Relaxed crystal structures

Na3Li3Hg2 (Pn-3m), relaxed in r2SCAN:
{"group": "Pn-3m", "origin": 1, "cell": {"a": 7.07}, "sites": [["Na", "2a", 0, 0, 0], ["Na", "4b", 0.25, 0.25, 0.25], ["Hg", "4c", 0.75, 0.75, 0.75], ["Li", "6d", 0, 0.5, 0.5]]}

Na4Hg3Ga (R-3m), relaxed in r2SCAN:
{"group": "R-3m", "cell": {"a": 10.102, "c": 12.301}, "sites": [["Ga", "6c", 0, 0, 0.3854], ["Hg", "18h", 0.1606, -0.1606, 0.7058], ["Na", "6c", 0, 0, 0.1259], ["Na", "18h", 0.1664, -0.1664, 0.4584]]}

Na4Hg3Ge (R-3m), relaxed in r2SCAN:
{"group": "R-3m", "cell": {"a": 10.098, "c": 12.156}, "sites": [["Ge", "6c", 0, 0, 0.3883], ["Hg", "18h", 0.165, -0.165, 0.7075], ["Na", "6c", 0, 0, 0.1302], ["Na", "18h", 0.1654, -0.1654, 0.4576]]}

Na4Hg3Sn (R-3m), relaxed in r2SCAN:
{"group": "R-3m", "cell": {"a": 10.259, "c": 12.448}, "sites": [["Sn", "6c", 0, 0, 0.377], ["Hg", "18h", 0.1679, -0.1679, 0.7094], ["Na", "6c", 0, 0, 0.1201], ["Na", "18h", 0.1702, -0.1702, 0.4603]]}
